Relaxed structures from a DFT study of these cases:
- tricarbonyl(trimethylenemethane)ruthenium adsorbed on a full inhibitor layer of butylphosphonic acid (bound by BuPO3H2 + OH* → PC4H10O3* + H2O; 3.3 per nm²) on amorphous HfO2 with 6.7 OH per nm²
- the reaction [C4H11O3P]* + Ru(tmm)(CO)3 → [C4H11O3P]Ru(tmm)(CO)2* + CO (Ru(tmm)(CO)3 = tricarbonyl(trimethylenemethane)ruthenium) at a full inhibitor layer of butylphosphonic acid (bound by BuPO3H2 + OH* → PC4H10O3* + H2O; 3.3 per nm²) on amorphous HfO2 with 6.7 OH per nm²
- the reaction O-H* + Ru(tmm)(CO)3 → O-Ru(CO)3(tmm·H)* (Ru(tmm)(CO)3 = tricarbonyl(trimethylenemethane)ruthenium) at a full inhibitor layer of butylphosphonic acid (bound by BuPO3H2 + OH* → PC4H10O3* + H2O; 3.3 per nm²) on amorphous HfO2 with 6.7 OH per nm²
- the reaction Ru(tmm)(CO)3 → Ru(tmm)(CO)2* + CO (Ru(tmm)(CO)3 = tricarbonyl(trimethylenemethane)ruthenium) at a full inhibitor layer of butylphosphonic acid (bound by BuPO3H2 + OH* → PC4H10O3* + H2O; 3.3 per nm²) on amorphous HfO2 with 6.7 OH per nm²
- tricarbonyl(trimethylenemethane)ruthenium adsorbed on a full inhibitor layer of butylphosphonic acid (bound by BuPO3H2 + OH* → PC4H10O3* + H2O; 3.3 per nm²), less one molecule per cell, on amorphous HfO2 with 6.7 OH per nm²
- the reaction O-H* + Ru(tmm)(CO)3 → O-Ru(CO)3(tmm·H)* (Ru(tmm)(CO)3 = tricarbonyl(trimethylenemethane)ruthenium) at a full inhibitor layer of butylphosphonic acid (bound by BuPO3H2 + OH* → PC4H10O3* + H2O; 3.3 per nm²), less one molecule per cell, on amorphous HfO2 with 6.7 OH per nm²
- the reaction [C4H10O3P]* + Ru(tmm)(CO)3 → [C4H10O3P]Ru(tmm)(CO)2* + CO (Ru(tmm)(CO)3 = tricarbonyl(trimethylenemethane)ruthenium) at a full inhibitor layer of butylphosphonic acid (bound by BuPO3H2 + OH* → PC4H10O3* + H2O; 3.3 per nm²), less one molecule per cell, on amorphous HfO2 with 6.7 OH per nm²
- the reaction Ru(tmm)(CO)3 → Ru(tmm)(CO)2* + CO (Ru(tmm)(CO)3 = tricarbonyl(trimethylenemethane)ruthenium) at a full inhibitor layer of butylphosphonic acid (bound by BuPO3H2 + OH* → PC4H10O3* + H2O; 3.3 per nm²), less one molecule per cell, on amorphous HfO2 with 6.7 OH per nm²

They can include metastable forms and reference structures, such as a clean host or a free molecule. Learned potentials proposed many of the starting structures, and made any amorphous part.

A slab (C12H41Hf28O69P3), relaxed in r2SCAN+rVV10 with the first 49 atoms held:
153
Lattice="11.0452 0 0 -0.3012 10.8186 0 0 0 32.5" pbc="T T F"
H 3.936 6.808 6
O 4.147 7.473 6.655
H 0.503 1.544 7.021
H 2.618 3.776 7.005
O 1.034 0.885 7.479
O 1.971 3.436 7.627
H 6.892 8.544 7.691
O 1.544 9.102 7.869
O 9.528 8.735 8.066
Hf 3.057 7.979 8.209
H 4.377 10.627 8.22
O 2.018 6.307 8.3
O 4.565 9.685 8.312
O 6.901 8.257 8.61
Hf -0.088 9.996 8.559
O 10.165 4.413 8.75
Hf 2.333 1.742 8.914
O 4.261 1.958 8.916
Hf 1.026 4.792 8.981
H 6.879 6.044 8.958
O 9.872 0.572 9.287
O 6.962 5.309 9.578
O 7.571 2.533 9.751
Hf 8.725 8.243 9.782
O 1.72 0.124 9.932
Hf 5.617 9.168 10.042
O 1.548 3.061 10.13
Hf 8.717 4.309 10.109
O 3.958 7.954 10.117
Hf 5.618 2.347 10.356
O 9.403 6.454 10.389
O 10.53 9.066 10.431
O 5.564 0.263 10.567
Hf 8.797 1.012 10.78
O 7.66 9.826 10.836
O 0.983 5.385 10.872
O 5.046 4.194 10.951
O 6.887 7.56 10.973
O 9.74 2.813 11.216
Hf 6.206 5.764 11.69
O 1.466 8.172 11.661
Hf 0.733 10.249 11.7
Hf -0.152 6.857 11.828
Hf 0.517 3.438 11.92
O 7.726 4.499 11.956
O 4.279 2.079 12.061
O 6.846 1.814 12.203
Hf 3.387 7.977 12.179
O 5.192 9.052 12.168
O 9.936 0.156 12.27
O 0.977 1.449 12.305
O 4.207 6.098 12.367
O 2.815 10.147 12.573
Hf 5.154 0.304 12.671
O 10.358 5.027 12.655
Hf 7.396 8.701 12.735
Hf 4.02 4.011 12.762
O 9.402 8.087 12.77
O 2.136 3.761 13.169
O 6.768 6.868 13.396
O 6.689 10.456 13.501
Hf 7.452 3.091 13.643
O 0.436 9.875 13.691
O 0.381 6.877 13.935
Hf 10.818 1.051 13.958
O 5.634 4.089 13.954
O 8.874 1.748 14.236
O 0.002 3.111 14.198
O 3.103 8.04 14.232
O 8.222 4.839 14.511
O 4.409 0.242 14.57
Hf 10.228 5.078 14.696
Hf 10.172 8.548 14.731
Hf 2.251 10.077 14.717
O 7.944 8.747 14.835
O 1.641 1.107 15.008
O 3.27 5.094 15.013
H 4.767 6.991 14.957
Hf 7.93 0.148 15.143
O 6.568 1.809 15.132
Hf 1.871 3.308 15.242
Hf 7.44 6.628 15.304
Hf 1.947 6.806 15.388
O 9.661 10.527 15.419
O 5.337 6.578 15.622
O 3.791 2.729 15.683
O 9.478 6.824 15.666
O 0.91 5.083 15.783
O 0.964 8.618 15.787
Hf 4.963 4.485 16.039
Hf 4.987 1.179 16.308
O 9.645 3.921 16.526
O 6.903 5.123 16.687
O 3.22 10.147 16.706
O 6.317 10.601 16.727
H 10.099 0.847 16.778
H 7.556 4.42 16.823
O 0.833 2.764 17.048
H 6.321 9.697 17.079
O 5.751 2.876 17.333
O 2.649 7.006 17.296
O 7.026 7.81 17.301
O 9.691 1.525 17.369
P 10.408 2.955 17.404
H 1.135 0.323 17.767
O 4.115 5.026 17.823
H 6.188 7.497 17.758
H 7.735 7.735 17.953
H 9.787 9.684 18.124
H 5.365 2.969 18.211
H 0.98 8.585 18.19
P 3.046 10.527 18.207
O 4.096 1.039 18.284
P 3.616 6.392 18.32
H 9.828 7.251 18.553
O 4.768 7.351 18.622
C 1.312 10.667 18.628
H 8.367 4.527 18.802
H 4.179 8.62 18.878
C 0.691 9.307 18.958
C 10.207 3.46 19.11
C 10.217 9.327 19.067
H 8.137 2.847 19.238
H 10.807 4.367 19.238
O 3.655 9.489 19.166
C 9.678 7.937 19.394
H 1.527 0.55 19.464
C 8.743 3.734 19.456
H 1.781 5.512 19.485
H 8.616 7.961 19.661
H 10.638 2.686 19.753
C 2.669 6.067 19.806
H 9.903 10.044 19.835
H 1.112 8.953 19.904
H 2.326 7.029 20.197
H 10.197 7.508 20.255
H 3.837 4.367 20.417
H 6.71 5.268 20.503
C 8.529 4.159 20.903
C 3.439 5.283 20.865
H 6.436 3.604 21.008
H 9.151 5.037 21.115
C 7.066 4.482 21.174
H 4.303 5.868 21.196
H 8.872 3.367 21.577
H 1.709 4.343 21.721
C 2.575 4.919 22.066
H 6.905 4.815 22.2
H 2.174 5.834 22.516
H 3.739 3.197 22.677
C 3.345 4.121 23.108
H 4.194 4.693 23.489
H 2.716 3.853 23.958

A slab (C19H47Hf28O72P3Ru), relaxed in r2SCAN+rVV10 with the first 49 atoms held:
170
Lattice="11.0452 0 0 -0.3012 10.8186 0 0 0 30" pbc="T T F"
H 3.936 6.808 6
O 4.147 7.473 6.655
H 0.503 1.544 7.021
H 2.618 3.776 7.005
O 1.034 0.885 7.479
O 1.971 3.436 7.627
H 6.892 8.544 7.691
O 1.544 9.102 7.87
O 9.528 8.735 8.066
Hf 3.057 7.979 8.209
H 4.377 10.627 8.22
O 2.018 6.307 8.3
O 4.565 9.685 8.312
O 6.901 8.257 8.61
Hf -0.088 9.996 8.559
O 10.165 4.413 8.75
Hf 2.333 1.742 8.914
O 4.261 1.958 8.916
Hf 1.026 4.792 8.981
H 6.879 6.044 8.958
O 9.872 0.572 9.287
O 6.962 5.309 9.578
O 7.571 2.533 9.751
Hf 8.725 8.243 9.782
O 1.72 0.124 9.932
Hf 5.617 9.168 10.042
O 1.548 3.061 10.13
Hf 8.717 4.309 10.109
O 3.958 7.954 10.117
Hf 5.618 2.347 10.356
O 9.403 6.454 10.389
O 10.53 9.066 10.431
O 5.564 0.263 10.567
Hf 8.797 1.012 10.78
O 7.66 9.826 10.836
O 0.983 5.385 10.872
O 5.046 4.194 10.951
O 6.887 7.56 10.973
O 9.74 2.813 11.216
Hf 6.206 5.764 11.69
O 1.466 8.172 11.661
Hf 0.733 10.249 11.7
Hf -0.152 6.857 11.828
Hf 0.517 3.438 11.92
O 7.726 4.499 11.956
O 4.279 2.079 12.061
O 6.846 1.814 12.203
Hf 3.387 7.977 12.179
O 5.192 9.052 12.168
O 9.942 0.155 12.266
O 0.979 1.452 12.303
O 4.207 6.098 12.364
O 2.817 10.148 12.571
Hf 5.153 0.301 12.671
O 10.358 5.027 12.662
Hf 7.394 8.699 12.738
Hf 4.019 4.01 12.761
O 9.402 8.089 12.771
O 2.133 3.767 13.165
O 6.77 6.863 13.402
O 6.694 10.454 13.503
Hf 7.455 3.086 13.643
O 0.441 9.875 13.691
O 0.385 6.877 13.927
Hf 10.821 1.048 13.957
O 5.636 4.099 13.955
O 8.879 1.746 14.228
O 0 3.109 14.204
O 3.113 8.044 14.232
O 8.222 4.828 14.528
O 4.414 0.234 14.567
Hf 10.227 5.07 14.706
Hf 10.173 8.553 14.731
Hf 2.254 10.083 14.731
O 7.942 8.742 14.843
O 1.646 1.109 14.998
O 3.271 5.109 15
H 4.763 7.031 15.001
Hf 7.935 0.15 15.145
O 6.577 1.812 15.123
Hf 1.871 3.303 15.237
Hf 7.45 6.626 15.307
Hf 1.933 6.811 15.354
O 9.664 10.52 15.409
O 3.799 2.735 15.646
O 5.337 6.596 15.65
O 9.484 6.82 15.654
O 0.914 5.081 15.781
O 0.966 8.619 15.782
Hf 4.959 4.492 16.014
Hf 4.991 1.187 16.297
O 9.649 3.944 16.581
O 6.878 5.14 16.698
O 3.22 10.18 16.72
O 6.317 10.61 16.721
H 10.125 0.833 16.79
H 7.523 4.442 16.884
O 0.837 2.747 17.024
H 6.287 9.713 17.088
O 9.677 1.526 17.329
O 5.75 2.902 17.311
O 2.616 7.022 17.278
O 7.028 7.808 17.315
P 10.42 2.944 17.414
O 3.996 4.949 17.806
H 6.255 7.389 17.754
H 1.19 0.36 17.934
H 7.682 7.939 18.017
H 5.354 2.955 18.189
P 3.131 10.538 18.243
O 4.158 1.073 18.264
P 3.431 6.266 18.316
H 0.876 8.681 18.366
H 8.618 5.446 18.704
O 4.651 7.167 18.724
H 9.803 9.933 18.819
C 1.433 10.714 18.762
H 4.333 8.141 18.851
H 8.182 2.967 19.102
O 3.818 9.493 19.112
C 10.326 3.345 19.152
C 0.81 9.389 19.197
H -0.116 4.246 19.299
H 1.351 5.951 19.33
H 6.35 4.719 19.442
H 1.745 0.625 19.579
C 10.406 9.531 19.643
H 10.845 2.534 19.67
C 8.9 3.551 19.689
C 8.476 5.018 19.704
C 2.372 5.963 19.726
H 2.506 3.819 19.833
H 10.011 8.534 19.856
O 7.495 8.902 19.923
H 1.404 8.981 20.021
C 7.033 5.192 20.153
H 6.751 6.243 20.225
H 9.147 5.571 20.374
H 2.439 6.838 20.378
C 6.48 9.242 20.372
C 2.664 4.677 20.498
H 4.633 1.647 20.569
H 10.861 0.615 20.695
H 8.844 3.158 20.709
H 3.715 4.647 20.801
C 10.232 10.408 20.877
H 6.87 4.744 21.136
Ru 4.845 9.705 21.134
C 5.321 1.15 21.242
H 6.343 1.509 21.243
H 9.189 10.45 21.189
H 0.733 4.744 21.45
H 2.777 0.392 21.673
H 1.553 2.405 21.71
C 1.777 4.557 21.732
C 4.494 7.966 21.742
H -0.228 10.02 21.715
O 4.336 6.941 22.248
C 3.219 10.728 22.298
C 4.819 0.493 22.399
C 1.891 3.192 22.391
H 2.049 5.345 22.441
H 2.926 2.967 22.659
C 7.866 7.39 22.948
O 8.57 8.268 22.995
C 5.483 10.454 23.048
H 2.835 10.156 23.135
H 6.517 10.78 23.081
H 1.287 3.126 23.297
H 5.159 9.859 23.894

A slab (C18H47Hf28O71P3Ru), relaxed in r2SCAN+rVV10 with the first 49 atoms held:
168
Lattice="11.0452 0 0 -0.3012 10.8186 0 0 0 30" pbc="T T F"
H 3.936 6.808 6
O 4.147 7.473 6.655
H 0.503 1.544 7.021
H 2.618 3.776 7.005
O 1.034 0.885 7.479
O 1.971 3.436 7.627
H 6.892 8.544 7.691
O 1.544 9.102 7.87
O 9.528 8.735 8.066
Hf 3.057 7.979 8.209
H 4.377 10.627 8.22
O 2.018 6.307 8.3
O 4.565 9.685 8.312
O 6.901 8.257 8.61
Hf -0.088 9.996 8.559
O 10.165 4.413 8.75
Hf 2.333 1.742 8.914
O 4.261 1.958 8.916
Hf 1.026 4.792 8.981
H 6.879 6.044 8.958
O 9.872 0.572 9.287
O 6.962 5.309 9.578
O 7.571 2.533 9.751
Hf 8.725 8.243 9.782
O 1.72 0.124 9.932
Hf 5.617 9.168 10.042
O 1.548 3.061 10.13
Hf 8.717 4.309 10.109
O 3.958 7.954 10.117
Hf 5.618 2.347 10.356
O 9.403 6.454 10.389
O 10.53 9.066 10.431
O 5.564 0.263 10.567
Hf 8.797 1.012 10.78
O 7.66 9.826 10.836
O 0.983 5.385 10.872
O 5.046 4.194 10.951
O 6.887 7.56 10.973
O 9.74 2.813 11.216
Hf 6.206 5.764 11.69
O 1.466 8.172 11.661
Hf 0.733 10.249 11.7
Hf -0.152 6.857 11.828
Hf 0.517 3.438 11.92
O 7.726 4.499 11.956
O 4.279 2.079 12.061
O 6.846 1.814 12.203
Hf 3.387 7.977 12.179
O 5.192 9.052 12.168
O 9.942 0.155 12.266
O 0.978 1.452 12.303
O 4.207 6.097 12.364
O 2.817 10.148 12.571
Hf 5.153 0.301 12.671
O 10.358 5.028 12.661
Hf 7.394 8.699 12.738
Hf 4.021 4.009 12.76
O 9.402 8.089 12.771
O 2.134 3.768 13.166
O 6.77 6.863 13.402
O 6.693 10.455 13.503
Hf 7.454 3.086 13.644
O 0.44 9.875 13.69
O 0.385 6.876 13.928
Hf 10.821 1.048 13.956
O 5.636 4.1 13.956
O 8.878 1.746 14.227
O -0.001 3.11 14.201
O 3.111 8.043 14.232
O 8.222 4.828 14.528
O 4.414 0.234 14.567
Hf 10.227 5.071 14.705
Hf 10.171 8.553 14.73
Hf 2.253 10.083 14.729
O 7.942 8.742 14.841
O 1.648 1.11 14.993
O 3.272 5.11 15.006
H 4.764 7.03 15.002
Hf 7.934 0.151 15.145
O 6.576 1.814 15.124
Hf 1.872 3.304 15.234
Hf 7.45 6.626 15.307
Hf 1.933 6.811 15.358
O 9.663 10.52 15.409
O 3.799 2.736 15.648
O 5.338 6.596 15.651
O 9.483 6.821 15.654
O 0.914 5.08 15.78
O 0.964 8.618 15.781
Hf 4.959 4.493 16.019
Hf 4.988 1.186 16.299
O 9.652 3.948 16.584
O 6.88 5.139 16.698
O 3.208 10.18 16.717
O 6.312 10.61 16.719
H 10.114 0.831 16.784
H 7.526 4.442 16.882
O 0.834 2.738 17.017
H 6.29 9.716 17.092
O 9.666 1.528 17.319
O 5.746 2.901 17.316
O 2.615 7.02 17.283
O 7.038 7.812 17.313
P 10.419 2.941 17.411
O 4.012 4.962 17.817
H 6.273 7.399 17.771
H 1.176 0.392 17.931
H 7.704 7.967 17.997
H 5.353 2.956 18.195
P 3.11 10.541 18.237
O 4.149 1.07 18.262
P 3.446 6.281 18.32
H 0.816 8.715 18.29
H 8.759 5.516 18.615
O 4.667 7.193 18.706
H 4.336 8.163 18.842
C 1.411 10.723 18.751
H 9.782 10.028 18.857
H 8.174 3.094 19.113
C 0.775 9.391 19.149
O 3.778 9.488 19.113
C 10.338 3.331 19.153
H -0.033 4.177 19.316
H 6.46 4.993 19.439
H 1.378 6.002 19.376
H 1.725 0.614 19.585
C 8.612 5.144 19.635
C 10.384 9.54 19.632
H 10.78 2.473 19.667
C 8.93 3.652 19.678
H 2.517 3.845 19.841
C 2.408 5.991 19.75
H 9.958 8.541 19.769
O 7.42 9.289 19.796
H 1.38 8.941 19.944
C 7.197 5.442 20.11
H 6.995 6.514 20.146
H 9.338 5.674 20.265
C 6.411 9.494 20.328
H 2.507 6.862 20.405
C 2.687 4.696 20.51
H 4.272 1.643 20.661
H 8.85 3.304 20.713
H 10.922 0.522 20.84
H 3.74 4.651 20.809
C 10.262 10.313 20.939
H 7.028 5.048 21.115
Ru 4.758 9.75 21.149
C 5.007 1.194 21.317
H 5.989 1.651 21.325
H 9.227 10.362 21.275
H 0.759 4.771 21.463
H 2.549 0.186 21.739
H 1.595 2.424 21.717
C 1.801 4.578 21.746
C 4.607 7.966 21.706
H -0.193 9.836 21.727
O 4.577 6.912 22.177
C 3.039 10.577 22.344
C 1.908 3.213 22.407
C 4.577 0.463 22.458
H 2.076 5.366 22.455
H 2.936 2.995 22.702
H 6.621 0.117 23.123
C 5.324 10.509 23.083
H 2.719 9.949 23.166
H 1.279 3.144 23.296
H 5.065 9.862 23.913
